Relaxed point defects in SrSn2O3 (Pcca)

Each is one defect in a periodic cell, named by the atoms that it adds and removes. Nearby atoms may have rearranged, and its site needn't be the most stable one. Unless it was free, the lattice is the bulk crystal's, which may come from another functional.

One interstitial Ca atom (CaO24Sn16Sr8, charge +2), loosely relaxed in r2SCAN+rVV10:
49
Lattice="5.6861 9.6403 0 5.6861 -9.6403 0 5.6861 0 -9.8311" pbc="T T T"
O 10.939 -1.624 -9.381
O 10.921 7.915 -9.376
O 14.657 1.514 -9.28
O 8.873 1.725 -9.183
Sn 10.814 2.788 -9.073
Sn 9.23 6.769 -8.961
Sn 10.594 -6.837 -8.935
Sn 9.267 -2.828 -8.944
Sr 6.982 -0.157 -8.619
Sr 12.776 -0.087 -8.62
Ca 8.168 3.081 -7.491
O 8.536 -1.576 -7.395
O 14.235 -1.63 -7.4
O 11.337 1.591 -7.423
O 5.979 1.862 -7.296
Sr 4.261 0.021 -6.193
Sr 9.997 -0.072 -6.132
Sn 7.785 6.809 -5.855
Sn 7.76 -2.788 -5.841
Sn 12.112 2.767 -5.83
O 6.11 -1.515 -5.474
O 8.133 1.942 -5.476
O 8.095 -8.084 -5.393
O 11.777 -1.677 -5.441
Sn 6.166 2.927 -5.394
O 8.933 -1.594 -4.454
O 10.962 1.559 -4.459
O 8.934 8.03 -4.53
O 5.169 1.495 -4.309
Sn 4.956 -2.77 -4.104
Sn 10.577 -2.857 -4.047
Sn 9.123 -6.903 -3.944
Sn 9.398 2.844 -3.917
Sr 12.773 -0.103 -3.72
Sr 7.121 -0.027 -3.713
O 11.354 -1.667 -2.482
O 5.666 -1.57 -2.503
O 8.559 1.549 -2.474
O 2.734 1.507 -2.392
Sr 4.229 -0.057 -1.211
Sr 9.932 -0.098 -1.234
Sn 6.394 -2.825 -0.95
Sn 7.66 -6.878 -0.931
Sn 7.853 2.729 -0.884
Sn 6.442 6.755 -0.939
O 8.098 -1.668 -0.492
O 2.391 -1.624 -0.482
O 6.124 1.512 -0.539
O 6.048 -8.099 -0.426

One interstitial Ca atom (CaO24Sn16Sr8, atomic moments summing to 0.7 μB), loosely relaxed in r2SCAN+rVV10:
49
Lattice="5.6861 9.6403 0 5.6861 -9.6403 0 5.6861 0 -9.8311" pbc="T T T"
O 10.965 -1.472 -9.352
O 8.932 1.467 -9.354
O 14.613 1.59 -9.407
O 10.971 8.059 -9.408
Sn 10.618 -6.982 -8.963
Sn 14.97 -2.655 -8.966
Sn 9.377 -2.79 -8.909
Sn 10.518 2.785 -8.904
Sr 7.108 -0.084 -8.604
Sr 12.791 0.082 -8.605
Ca 12.822 -4.826 -8.233
O 8.535 -1.644 -7.35
O 14.262 -1.446 -7.395
O 5.637 1.445 -7.394
O 11.36 1.638 -7.348
Sr 9.949 -0.005 -6.152
Sr 4.264 -0.004 -6.044
Sn 6.48 2.696 -5.897
Sn 7.729 6.938 -5.905
Sn 7.795 -2.822 -5.753
Sn 12.103 2.814 -5.751
O 8.125 -8.016 -5.372
O 6.092 -1.626 -5.371
O 11.794 -1.501 -5.383
O 8.105 1.492 -5.381
O 8.959 -1.583 -4.406
O 5.314 1.632 -4.435
O 10.94 1.571 -4.404
O 8.901 7.995 -4.44
Sn 9.311 -6.783 -4.045
Sn 4.908 -2.861 -4.044
Sn 10.656 -2.783 -4.043
Sn 9.243 2.774 -4.045
Sr 7.104 -0.044 -3.674
Sr 12.799 0.032 -3.68
O 11.429 -1.604 -2.464
O 2.857 1.642 -2.453
O 8.466 1.604 -2.462
O 5.67 -1.652 -2.448
Sr 9.949 0.001 -1.325
Sr 4.264 -0.003 -1.246
Sn 7.729 2.826 -0.908
Sn 6.48 6.817 -0.909
Sn 7.758 -6.933 -0.841
Sn 6.454 -2.717 -0.831
O 6.087 -8.164 -0.536
O 2.472 -1.641 -0.463
O 8.124 -1.477 -0.537
O 6.052 1.642 -0.459

One interstitial Ca atom (CaO24Sn16Sr8, charge -2), loosely relaxed in r2SCAN+rVV10:
49
Lattice="5.6861 9.6403 0 5.6861 -9.6403 0 5.6861 0 -9.8311" pbc="T T T"
O 8.94 1.855 -9.639
O 11.012 -1.372 -9.421
O 14.691 1.615 -9.406
O 10.996 8.202 -9.348
Sn 15.023 -2.768 -9.196
Sn 9.346 -2.629 -9.105
Sn 10.643 2.933 -9.046
Sn 10.632 -6.836 -8.886
Sr 7.259 0.211 -8.711
Sr 12.888 0.119 -8.57
O 11.105 1.557 -7.566
O 14.167 -1.828 -7.535
O 8.532 -1.533 -7.47
O 5.671 1.535 -7.443
Sr 4.318 -0.186 -6.317
Sr 10.117 -0.145 -6.175
O 13.395 0.731 -6.14
Sn 7.845 -2.881 -5.989
Sn 12.307 2.465 -5.958
Sn 7.784 6.571 -5.985
Ca 6.467 2.656 -5.687
O 11.782 -1.956 -5.383
O 6.172 -1.764 -5.447
O 8.301 1.411 -5.425
O 8.987 7.713 -4.647
O 8.988 -1.758 -4.517
O 5.17 1.209 -4.4
O 11.098 1.381 -4.438
Sn 9.361 -6.921 -4.18
Sn 5.032 -2.94 -4.059
Sn 9.433 2.63 -4.15
Sn 10.613 -2.872 -3.907
Sr 12.973 -0.22 -3.88
Sr 7.187 -0.107 -3.773
Sn 5.608 4.33 -2.744
O 2.732 1.563 -2.643
O 5.657 -1.608 -2.528
O 11.432 -1.599 -2.474
O 8.559 1.564 -2.526
Sr 4.4 0.232 -1.389
Sr 10.07 0.103 -1.286
Sn 7.702 -6.721 -1.185
Sn 7.89 2.864 -0.986
Sn 6.463 -2.661 -0.886
Sn 6.561 6.929 -0.799
O 2.546 -1.353 -0.624
O 8.163 -1.447 -0.627
O 6.094 -7.916 -0.522
O 6.199 1.715 -0.528

One interstitial Ca atom (CaO24Sn16Sr8, charge -1, atomic moments summing to 0.6 μB), loosely relaxed in r2SCAN+rVV10:
49
Lattice="5.6861 9.6403 0 5.6861 -9.6403 0 5.6861 0 -9.8311" pbc="T T T"
O 8.939 1.806 -9.604
O 10.988 -1.401 -9.39
O 14.676 1.626 -9.417
O 11.027 8.115 -9.403
Sn 15.008 -2.792 -9.183
Sn 9.32 -2.652 -9.1
Sn 10.641 2.907 -9.047
Sn 10.63 -6.829 -8.897
Sr 7.223 0.171 -8.729
Sr 12.897 0.108 -8.531
O 14.204 -1.806 -7.517
O 8.506 -1.549 -7.484
O 5.662 1.53 -7.456
O 11.176 1.602 -7.509
Sr 4.346 -0.202 -6.285
Sr 10.065 -0.118 -6.204
Sn 7.825 -2.888 -5.993
O 13.536 0.879 -6.043
Sn 7.792 6.582 -5.982
Sn 12.297 2.51 -5.923
Ca 6.497 2.661 -5.742
O 11.781 -1.913 -5.434
O 6.163 -1.771 -5.435
O 8.284 1.419 -5.425
O 8.972 7.725 -4.623
O 8.973 -1.743 -4.545
O 11.091 1.397 -4.469
O 5.202 1.261 -4.405
Sn 9.427 -6.923 -4.117
Sn 9.418 2.64 -4.14
Sn 5.014 -2.945 -4.043
Sn 10.603 -2.838 -3.972
Sr 12.953 -0.206 -3.887
Sr 7.187 -0.117 -3.763
Sn 5.654 4.413 -2.799
O 2.757 1.575 -2.658
O 5.656 -1.616 -2.516
O 11.403 -1.579 -2.521
O 8.565 1.548 -2.524
Sr 4.386 0.184 -1.365
Sr 10.051 0.082 -1.279
Sn 7.715 -6.735 -1.147
Sn 7.858 2.808 -0.985
Sn 6.455 -2.672 -0.873
Sn 6.553 6.939 -0.908
O 8.153 -1.457 -0.595
O 2.513 -1.394 -0.64
O 6.088 -7.925 -0.531
O 6.181 1.66 -0.512

One interstitial Ca atom (CaO48Sn32Sr16, charge +1, atomic moments summing to 0.4 μB), relaxed in r2SCAN+rVV10:
97
Lattice="0 9.6403 -9.8311 0 9.6403 9.8311 11.3721 9.6403 0" pbc="T T T"
O 8.517 17.662 -7.36
O 11.304 20.683 -7.401
Sr 9.922 19.201 -6.072
Sn 0.76 12.291 -5.914
Sn 6.421 12.426 -5.816
Sn 7.756 16.472 -5.785
O 2.414 11.141 -5.437
O 6.091 17.711 -5.393
O 8.127 20.857 -5.382
O 0.4 7.994 -5.344
O 10.994 20.87 -4.471
O 3.257 8.044 -4.44
O 5.248 11.208 -4.45
O 8.926 17.651 -4.381
Sn 3.566 12.42 -4.11
Sn 4.933 16.481 -4.05
Sn 9.27 12.428 -4.041
Sn 10.605 16.444 -3.969
Sn 9.304 22.082 -4.041
Sr 1.444 9.602 -3.676
Sr 7.113 19.285 -3.669
O 5.692 8.074 -2.483
O 8.514 11.214 -2.484
O 2.822 11.282 -2.507
O 5.702 17.649 -2.469
O 8.524 20.911 -2.457
O 11.37 17.678 -2.403
Sr 4.326 9.762 -1.298
Sr 4.262 19.213 -1.234
Sr 9.958 19.355 -1.215
Sn 6.422 6.862 -0.924
Sn 7.805 12.429 -0.916
Sn 2.095 12.509 -0.941
Sn 0.743 16.413 -0.945
Sn 6.483 16.471 -0.885
Sn 7.734 22.091 -0.874
Sn 2.052 2.659 -0.81
Sn 0.801 6.989 -0.818
O 0.379 1.434 -0.533
O 8.089 8.035 -0.474
O 2.462 8.225 -0.534
O 0.408 11.319 -0.497
O 6.13 11.261 -0.474
O 2.434 17.603 -0.511
O 8.163 17.69 -0.469
O 6.057 20.869 -0.468
O 5.28 8.134 0.443
O 8.942 11.16 0.439
O 3.287 11.323 0.425
O 10.931 27.242 0.422
O 5.292 17.66 0.472
O 10.996 17.84 0.514
O 3.237 20.7 0.489
O 8.926 20.899 0.49
Sn 3.609 7.043 0.834
Sn 10.619 12.245 0.86
Sn 4.976 12.482 0.892
Sn 3.618 16.426 0.873
Sn 9.357 16.56 0.904
Sn 4.847 21.999 0.91
Sn 10.595 22.141 0.886
Sn 9.241 26.086 0.888
Sr 7.113 9.648 1.242
Sr 1.468 9.814 1.215
Sr 1.381 19.116 1.201
Sr 7.104 19.281 1.216
Ca 1.441 4.809 1.551
O 2.896 8.21 2.427
O 0.002 11.319 2.463
O 5.697 11.263 2.473
O 2.838 17.604 2.453
O 8.538 17.699 2.451
O 5.672 20.853 2.454
Sr 4.294 9.713 3.746
Sr 4.253 19.23 3.654
Sr 9.954 19.326 3.651
Sn 2.083 6.986 3.944
Sn 7.782 16.488 4.014
Sn 6.457 12.445 4.057
Sn 0.749 12.472 4.071
Sn 2.089 16.44 4.055
O 0.421 8.127 4.39
O 6.1 17.683 4.402
O 8.107 20.873 4.403
O 2.438 11.268 4.478
O 3.227 8.039 5.359
O 8.957 17.71 5.374
O 10.95 20.864 5.399
O 5.284 11.25 5.45
Sn 10.63 16.494 5.734
Sn 4.939 16.49 5.794
Sn 3.608 12.466 5.854
Sr 7.106 19.279 6.077
Sr 1.396 9.674 6.157
O 0.013 8.002 7.324
O 2.837 11.241 7.42
Sr 9.895 19.177 8.535
